Relaxed structures: P-6m2 WC(10-11) on Fm-3m Cu(111)

6 cells of WC(10-11) on 12 of Cu(111), with [10-1-2] along [01-1]; the film is strained by +0.3% and −0.1% in the plane and +0.0% along its normal. The learned potential PET-MAD placed the film on the substrate, for up to three pairs of terminations. DFT then relaxed up to 6 Å on each side of the interface, with the rest of the substrate held and the rest of the film rigid, and the same atoms of each slab alone.

The interface (42 C, 72 Cu and 42 W atoms), relaxed in r2SCAN+rVV10:
156
Lattice="-3.7859 -6.5574 0 7.5718 -4.3716 0 0 0 38.4" pbc="T T F"
Cu 1.262 -8.019 7.227
Cu 3.787 -8.019 7.227
Cu -2.523 -5.834 7.227
Cu 0.001 -5.834 7.227
Cu 2.524 -5.834 7.227
Cu 5.048 -5.834 7.227
Cu -1.261 -3.648 7.227
Cu 1.262 -3.648 7.227
Cu 3.786 -3.648 7.227
Cu 6.31 -3.648 7.227
Cu 0.001 -1.462 7.227
Cu 2.525 -1.462 7.227
Cu 3.786 -9.477 9.255
Cu 0 -7.291 9.255
Cu 2.524 -7.291 9.255
Cu 5.048 -7.291 9.255
Cu -1.262 -5.106 9.255
Cu 1.262 -5.106 9.255
Cu 3.786 -5.106 9.255
Cu 6.31 -5.106 9.255
Cu 0 -2.92 9.255
Cu 2.524 -2.92 9.255
Cu 5.048 -2.92 9.255
Cu 1.262 -0.734 9.255
Cu 0.005 -8.741 11.287
Cu 2.529 -8.741 11.287
Cu -3.781 -6.555 11.287
Cu -1.257 -6.555 11.287
Cu 1.267 -6.555 11.287
Cu 3.791 -6.555 11.287
Cu -2.519 -4.369 11.287
Cu 0.005 -4.369 11.287
Cu 2.529 -4.369 11.287
Cu 5.053 -4.369 11.287
Cu -1.257 -2.184 11.287
Cu 1.267 -2.184 11.287
Cu 2.548 -10.183 13.336
Cu -1.255 -8.014 13.323
Cu 1.279 -8.019 13.311
Cu 3.8 -8.022 13.34
Cu 0.013 -5.814 13.333
Cu 2.526 -5.814 13.339
Cu 5.064 -5.823 13.324
Cu 1.263 -3.657 13.346
Cu -1.234 -3.638 13.319
Cu 3.8 -3.642 13.317
Cu -2.519 -5.831 13.361
Cu 0.013 -1.457 13.351
Cu 0.029 -7.253 15.303
Cu 5.068 -7.302 15.316
Cu 2.487 -2.93 15.349
Cu 2.498 -7.264 15.359
Cu -1.287 -5.051 15.38
Cu 3.812 -5.066 15.352
Cu 6.309 -5.021 15.377
Cu 0.017 -2.888 15.416
Cu 5.036 -2.912 15.371
Cu 1.272 -0.755 15.413
Cu 3.793 -9.439 15.468
Cu 1.233 -5.106 15.486
Cu -0.082 -8.678 17.248
Cu 3.853 -6.587 17.245
Cu -1.138 -6.526 17.284
Cu 6.253 -6.449 17.285
Cu 2.423 -8.667 17.409
Cu 2.631 -4.396 17.408
Cu -3.675 -6.618 17.484
Cu -0.127 -4.292 17.491
Cu 4.932 -8.761 17.788
Cu 1.339 -6.465 17.795
Cu 5.074 -4.257 17.781
Cu 1.277 -2.288 17.772
W 0.681 -8.352 19.625
W -1.897 -6.854 19.636
W 3.781 -5.772 19.624
W -1.206 -2.881 19.639
W 3.172 -9.783 19.664
W 1.29 -4.321 19.662
C 4.3 -7.912 19.895
C 1.717 -6.456 19.91
C 4.899 -3.926 19.91
C 2.351 -2.412 19.896
C -0.771 -4.979 19.961
C -0.146 -0.966 19.957
W 2.755 -7.608 21.459
W 0.229 -6.154 21.471
W 5.907 -5.061 21.472
W -2.287 -4.689 21.479
W 3.384 -3.6 21.459
W 0.863 -2.135 21.479
C 3.202 -9.74 21.794
C 0.68 -8.291 21.773
C -1.841 -6.82 21.79
C 3.831 -5.739 21.772
C 1.315 -4.277 21.793
C -1.206 -2.815 21.791
W 1.692 -9.446 23.361
W -0.83 -7.99 23.361
W 4.846 -6.896 23.362
W -3.354 -6.529 23.368
W 2.325 -5.44 23.361
W -0.198 -3.98 23.368
C 2.779 -7.563 23.66
C 0.257 -6.107 23.666
C 5.933 -5.013 23.666
C -2.265 -4.646 23.668
C 3.412 -3.557 23.66
C 0.889 -2.095 23.668
W 3.789 -8.731 25.236
W 1.265 -7.273 25.236
W -1.259 -5.816 25.236
W 4.42 -4.723 25.236
W 1.896 -3.266 25.236
W -0.628 -1.809 25.236
C 1.72 -9.4 25.553
C -0.804 -7.943 25.553
C 4.875 -6.85 25.553
C -3.328 -6.486 25.553
C 2.351 -5.393 25.553
C -0.173 -3.936 25.553
W 3.358 -6.561 27.127
W 0.835 -5.104 27.127
W 6.513 -4.011 27.127
W -1.689 -3.647 27.127
W 3.99 -2.554 27.127
W 1.465 -1.097 27.127
C 3.814 -8.686 27.433
C 1.29 -7.229 27.433
C -1.234 -5.772 27.433
C 4.445 -4.679 27.433
C 1.921 -3.222 27.433
C -0.603 -1.764 27.433
W 2.296 -8.398 29.031
W -0.228 -6.941 29.031
W 5.451 -5.848 29.031
W -2.752 -5.484 29.031
W 2.927 -4.391 29.031
W 0.403 -2.934 29.031
C 3.378 -6.527 29.327
C 0.854 -5.069 29.327
C 6.533 -3.977 29.327
C -1.669 -3.612 29.327
C 4.009 -2.519 29.327
C 1.486 -1.062 29.327
W 4.372 -7.718 30.88
W 1.848 -6.26 30.88
W -0.676 -4.803 30.88
W 5.003 -3.71 30.88
W 2.479 -2.253 30.88
W -0.045 -0.796 30.88
C 2.334 -8.325 31.166
C -0.19 -6.868 31.166
C 5.489 -5.775 31.166
C -2.714 -5.411 31.166
C 2.965 -4.318 31.166
C 0.441 -2.861 31.166

The strained slab of P-6m2 WC(10-11) alone (42 C and 42 W atoms), relaxed in r2SCAN+rVV10:
84
Lattice="-3.7859 -6.5574 0 7.5718 -4.3716 0 0 0 25.6" pbc="T T F"
W 3.169 -9.797 7.048
W 0.645 -8.339 7.048
W -1.879 -6.882 7.048
W 3.8 -5.789 7.048
W 1.276 -4.332 7.048
W -1.248 -2.875 7.048
C 4.261 -7.905 7.29
C 1.737 -6.448 7.29
C -0.787 -4.991 7.29
C 4.892 -3.898 7.29
C 2.368 -2.441 7.29
C -0.156 -0.983 7.29
W 2.749 -7.609 8.86
W 0.225 -6.152 8.86
W 5.904 -5.059 8.86
W -2.299 -4.695 8.86
W 3.38 -3.602 8.86
W 0.856 -2.145 8.86
C 3.2 -9.742 9.14
C 0.676 -8.284 9.14
C -1.847 -6.827 9.14
C 3.831 -5.734 9.14
C 1.307 -4.277 9.14
C -1.216 -2.82 9.14
W 1.687 -9.449 10.736
W -0.837 -7.992 10.736
W 4.842 -6.899 10.736
W -3.361 -6.535 10.736
W 2.318 -5.442 10.736
W -0.206 -3.985 10.736
C 2.774 -7.566 11.043
C 0.25 -6.108 11.043
C 5.929 -5.015 11.043
C -2.274 -4.651 11.043
C 3.405 -3.558 11.043
C 0.881 -2.101 11.043
W 3.782 -8.735 12.613
W 1.258 -7.278 12.613
W -1.266 -5.82 12.613
W 4.413 -4.727 12.613
W 1.889 -3.27 12.613
W -0.635 -1.813 12.613
C 1.713 -9.404 12.929
C -0.811 -7.947 12.929
C 4.868 -6.854 12.929
C -3.334 -6.49 12.929
C 2.344 -5.397 12.929
C -0.18 -3.94 12.929
W 3.352 -6.565 14.503
W 0.828 -5.108 14.503
W 6.507 -4.015 14.503
W -1.696 -3.651 14.503
W 3.983 -2.558 14.503
W 1.459 -1.101 14.503
C 3.808 -8.69 14.81
C 1.284 -7.233 14.81
C -1.24 -5.776 14.81
C 4.438 -4.683 14.81
C 1.915 -3.226 14.81
C -0.609 -1.769 14.81
W 2.29 -8.402 16.407
W -0.234 -6.945 16.407
W 5.444 -5.852 16.407
W -2.758 -5.488 16.407
W 2.92 -4.395 16.407
W 0.397 -2.938 16.407
C 3.372 -6.531 16.703
C 0.848 -5.074 16.703
C 6.527 -3.981 16.703
C -1.676 -3.617 16.703
C 4.003 -2.524 16.703
C 1.479 -1.067 16.703
W 4.365 -7.722 18.256
W 1.841 -6.264 18.256
W -0.683 -4.807 18.256
W 4.996 -3.714 18.256
W 2.472 -2.257 18.256
W -0.052 -0.8 18.256
C 2.327 -8.33 18.542
C -0.197 -6.872 18.542
C 5.482 -5.779 18.542
C -2.721 -5.415 18.542
C 2.958 -4.322 18.542
C 0.434 -2.865 18.542
